Relaxed surfaces of Tc3H (R-3c)

Miller indices refer to the conventional cell with roughly a = 4.8 Å, c = 13.2 Å. A slab's termination, or an adsorbate's site, needn't be the most stable one. Unless it was free, the lattice is the bulk crystal's, which may come from another functional.

A (0001) slab (12 H and 36 Tc atoms), relaxed in r2SCAN:
48
Lattice="4.8298 0 0 0 8.3655 0 0 0 27.6544" pbc="T T F"
H 0.021 0.001 7.273
Tc 0.755 1.4 8.372
Tc 3.241 2.849 8.406
Tc 0.834 4.123 8.413
Tc 3.14 5.562 8.413
Tc 0.844 7.025 8.379
Tc 3.265 8.316 8.373
H 2.396 1.382 9.327
H 0.018 5.589 9.291
Tc 4.048 1.383 10.429
Tc 4.025 6.995 10.431
Tc 1.584 8.351 10.439
Tc 1.616 2.813 10.46
Tc 4.006 4.175 10.453
Tc 1.628 5.557 10.464
H 0.003 2.783 11.617
H 2.412 6.977 11.615
Tc 3.197 0.014 12.77
Tc 0.827 1.406 12.768
Tc 3.219 2.762 12.77
Tc 0.785 4.197 12.769
Tc 3.243 5.587 12.77
Tc 0.801 6.946 12.768
H 0 0 13.827
H 2.415 4.183 13.827
Tc 4.029 1.419 14.886
Tc 1.586 2.778 14.885
Tc 4.044 4.169 14.885
Tc 1.611 5.603 14.884
Tc 4.003 6.96 14.887
Tc 1.633 8.351 14.885
H 2.418 1.389 16.04
H 4.827 5.583 16.037
Tc 3.246 0.014 17.215
Tc 0.805 1.37 17.223
Tc 3.202 2.808 17.191
Tc 0.824 4.191 17.202
Tc 3.213 5.552 17.194
Tc 0.782 6.983 17.225
H 2.434 6.983 18.327
H 4.812 2.776 18.363
Tc 1.69 2.803 19.241
Tc 3.996 4.243 19.242
Tc 1.589 5.516 19.248
Tc 1.565 0.049 19.282
Tc 3.986 1.34 19.276
Tc 4.075 6.965 19.283
H 4.809 8.364 20.382

A (0001) slab (6 H and 18 Tc atoms), relaxed in r2SCAN with the first 8 atoms held:
24
Lattice="4.8298 0 0 -2.4149 4.1827 0 0 0 26.5532" pbc="T T F"
Tc -0.793 1.416 11.625
Tc 1.585 2.788 11.625
Tc -0.793 4.161 11.625
H 2.415 1.394 12.726
Tc 3.245 0 13.827
Tc 0.793 1.373 13.827
Tc -1.622 2.81 13.827
H 0 2.788 14.928
Tc 1.58 0.063 7.278
Tc 3.985 1.337 7.278
Tc 1.679 2.783 7.278
H 0 2.788 8.169
Tc 3.218 0.018 9.329
Tc 0.822 1.387 9.329
Tc 3.205 2.778 9.329
H 0 0 10.512
Tc 1.636 0.019 16.122
Tc 3.995 1.408 16.122
Tc 1.613 2.756 16.122
H 0 0 17.253
Tc 3.157 0.005 18.188
Tc 0.841 1.446 18.188
Tc 3.247 2.731 18.188
H 2.415 1.394 19.293

A (11-20) slab (10 H and 30 Tc atoms), relaxed in r2SCAN:
40
Lattice="5.2132 0 0 0.7387 7.0682 0 0 0 26.5145" pbc="T T F"
H 1.354 4.154 6.898
Tc 1.894 2.872 8.093
Tc 5.733 5.265 8.102
Tc 3.562 0.602 8.17
Tc 0.823 0.549 8.876
Tc 4.64 2.884 8.887
Tc 3.155 5.281 8.855
H 2.911 3.495 9.507
H 3.266 7.027 9.556
Tc 1.223 4.112 10.369
Tc 4.981 6.442 10.446
Tc 2.734 1.73 10.473
Tc 5.351 1.745 11.197
Tc 3.828 4.101 11.23
Tc 2.386 6.43 11.242
H 5.533 3.527 12.046
H 5.926 7.033 12.066
Tc 3.485 0.57 12.846
Tc 1.996 2.898 12.853
Tc 5.72 5.267 12.896
Tc 3.113 5.267 13.619
Tc 0.878 0.57 13.669
Tc 4.603 2.898 13.662
H 3.319 7.033 14.448
H 2.926 3.527 14.469
Tc 2.745 1.745 15.318
Tc 1.221 4.101 15.285
Tc 4.993 6.43 15.272
Tc 5.341 1.73 16.042
Tc 3.83 4.112 16.146
Tc 2.374 6.442 16.069
H 5.518 3.495 17.008
H 5.872 7.027 16.958
Tc 3.43 0.549 17.639
Tc 2.033 2.884 17.627
Tc 5.761 5.281 17.66
Tc 0.956 0.602 18.345
Tc 4.5 2.872 18.422
Tc 3.126 5.265 18.412
H 3.96 4.154 19.617

A (11-23) slab (20 H and 60 Tc atoms), relaxed in r2SCAN:
80
Lattice="8.3655 0 0 -2.7885 10.0467 0 0 0 25.0277" pbc="T T F"
H 2.78 0.062 7.221
H 1.381 5.097 7.219
H 5.591 4.273 7.316
H -0.04 2.247 7.726
H -1.417 7.324 7.732
Tc 6.975 0.936 8.247
Tc 1.386 0.976 8.236
Tc 0.008 6.006 8.242
Tc 5.594 5.988 8.231
Tc 4.219 0.887 8.261
Tc 2.766 5.986 8.262
Tc 4.196 3.651 8.487
Tc 6.99 3.655 8.544
Tc 2.814 8.654 8.514
Tc -0.038 8.772 8.549
Tc 1.358 3.765 8.564
Tc 5.579 8.678 8.573
Tc 2.75 2.101 10.219
Tc 5.61 2.154 10.196
Tc 1.354 7.119 10.235
Tc 4.22 7.177 10.217
Tc 0.022 2.149 10.255
Tc -1.387 7.183 10.252
H 4.161 3.473 10.386
H 2.771 8.497 10.406
Tc 0.001 4.89 10.489
Tc 2.768 4.877 10.5
Tc 5.592 4.871 10.485
Tc -1.398 9.916 10.488
Tc 1.378 9.897 10.511
Tc 4.198 9.902 10.511
H 6.961 1.533 11.497
H 5.564 6.526 11.5
Tc 1.384 3.238 12.315
Tc 4.207 3.267 12.335
Tc -0.012 8.267 12.32
Tc 2.814 8.286 12.347
Tc 6.957 3.272 12.391
Tc 5.562 8.287 12.397
H 0 4.644 12.514
H -1.394 9.667 12.514
Tc 2.803 1.001 12.631
Tc 1.409 6.016 12.637
Tc 0.012 1.02 12.708
Tc 5.552 1.001 12.68
Tc -1.384 6.049 12.712
Tc 4.159 6.02 12.693
H 2.802 2.761 13.528
H 1.405 7.755 13.531
Tc -0.001 4.397 14.538
Tc 2.773 4.416 14.543
Tc 5.598 4.41 14.528
Tc -1.391 9.418 14.54
Tc 1.379 9.432 14.517
Tc 4.199 9.437 14.516
H 5.595 0.791 14.621
H 4.205 5.814 14.642
Tc 1.387 2.104 14.775
Tc 4.146 2.111 14.81
Tc 7.011 2.168 14.793
Tc -0.022 7.138 14.772
Tc 2.756 7.134 14.832
Tc 5.616 7.186 14.808
Tc 0.038 0.516 16.479
Tc 2.786 0.609 16.455
Tc 5.551 0.633 16.514
Tc -1.358 5.522 16.464
Tc 1.376 5.632 16.483
Tc 4.17 5.636 16.541
Tc -0.008 3.281 16.785
Tc 2.771 3.3 16.797
Tc 5.599 3.302 16.766
Tc -1.386 8.311 16.792
Tc 1.391 8.352 16.78
Tc 4.147 8.4 16.767
H 1.417 1.964 17.295
H 0.04 7.04 17.302
H 2.775 5.014 17.712
H 6.985 4.19 17.809
H 5.585 9.226 17.807

A (10-17) slab (12 H and 36 Tc atoms), relaxed in r2SCAN with the first 19 atoms held:
48
Lattice="4.8298 0 0 -2.4149 10.7077 0 0 0 25.0329" pbc="T T F"
Tc 0.793 7.733 10.661
H 0 0 10.796
Tc 1.622 2.975 10.93
Tc -1.585 8.984 11.226
Tc -0.793 4.285 11.522
H 2.415 7.26 11.656
Tc 0.793 10.235 11.791
Tc 1.585 5.536 12.086
Tc 0.793 0.837 12.382
H 2.415 3.812 12.516
Tc -0.793 6.787 12.651
Tc 3.245 2.089 12.947
Tc 1.622 8.097 13.242
H 2.415 0.365 13.377
Tc 0.793 3.34 13.511
Tc -0.83 9.349 13.807
Tc 3.207 4.65 14.103
H 0 7.625 14.237
Tc 1.622 10.6 14.372
H 2.398 0.371 6.568
Tc 0.744 0.185 7.46
H 2.404 2.996 7.503
Tc 3.298 1.316 7.851
Tc 1.487 7.453 8.341
H -0.36 6.665 8.428
Tc 0.793 2.558 8.459
Tc -0.82 8.566 8.759
Tc 3.171 3.852 9.028
Tc 1.586 9.864 9.147
Tc 0.776 5.188 9.546
Tc 1.613 0.477 9.734
H -0.026 3.476 9.943
Tc 3.247 6.418 10.011
Tc 3.986 1.711 10.35
Tc 0.827 5.899 14.7
Tc 1.569 1.209 15.001
H 0.002 4.109 15.105
Tc -1.613 7.171 15.28
Tc 4.029 2.42 15.525
Tc 0.812 8.389 15.907
Tc 1.679 3.777 15.974
Tc -1.602 9.766 16.35
H 0.341 0.99 16.6
Tc -0.818 5.075 16.559
Tc 3.327 0.197 16.67
Tc 1.555 6.261 17.087
Tc -0.754 7.524 17.55
H -1.511 9.174 18.073
